Relaxed point defects in Bi3O3S (R-3)

Each is one defect in a periodic cell, named by the atoms that it adds and removes. Nearby atoms may have rearranged, and its site needn't be the most stable one. Unless it was free, the lattice is the bulk crystal's, which may come from another functional.

One O vacancy (Bi24O23S8), relaxed in r2SCAN:
55
Lattice="-6.9262 -3.9988 6.7989 0 7.9977 6.7989 -6.9262 3.9988 -6.7989" pbc="T T T"
S -6.863 3.977 -3.415
Bi -5.799 2.175 -1.66
Bi -5.881 5.946 -1.479
Bi -9.205 3.835 -1.365
O -7.733 2.261 -0.801
O -7.903 5.635 -0.784
O -5.099 4.133 -0.726
O -2.433 0.444 0.7
O -5.291 1.858 0.695
O -2.658 3.719 0.717
O -5.802 6.433 0.7
O -8.843 7.81 0.748
O -6.188 9.537 0.653
O -12.677 1.951 0.776
O -9.291 4.023 0.791
Bi -11.133 -0.039 1.408
Bi -1.079 2.126 1.43
Bi -7.959 5.899 1.426
Bi -4.445 0.111 1.496
Bi -4.658 3.82 1.529
Bi -4.678 8.154 1.497
Bi -11.81 3.911 1.627
Bi -8.053 9.708 1.582
Bi -8.095 2.287 1.796
S -10.37 1.999 3.27
S -6.97 0.082 3.386
S -3.568 2.025 3.409
S -10.46 5.876 3.415
S -3.386 5.94 3.429
S -6.817 8.061 3.405
Bi -12.594 5.872 5.149
Bi -5.946 1.878 5.176
Bi -9.143 -0.111 5.32
Bi -9.184 4.178 5.256
Bi -2.302 4.151 5.279
Bi -2.48 7.904 5.329
Bi -5.624 -1.941 5.423
Bi -5.739 5.883 5.385
Bi -9.569 8.503 5.594
O -7.857 -1.716 6.01
O -8.102 5.906 6.004
O -11.791 7.652 5.967
O -5.017 0.166 6.061
O -7.961 1.46 6.094
O -4.259 4.232 6.075
O -11.142 4.469 6.095
O -1.668 6.116 6.118
O -4.562 7.558 6.058
O -5.866 2.446 7.509
O -8.9 3.812 7.534
O -5.923 5.697 7.568
Bi -8.159 5.776 8.196
Bi -4.714 4.023 8.296
Bi -7.925 1.952 8.365
S -6.95 3.905 10.147
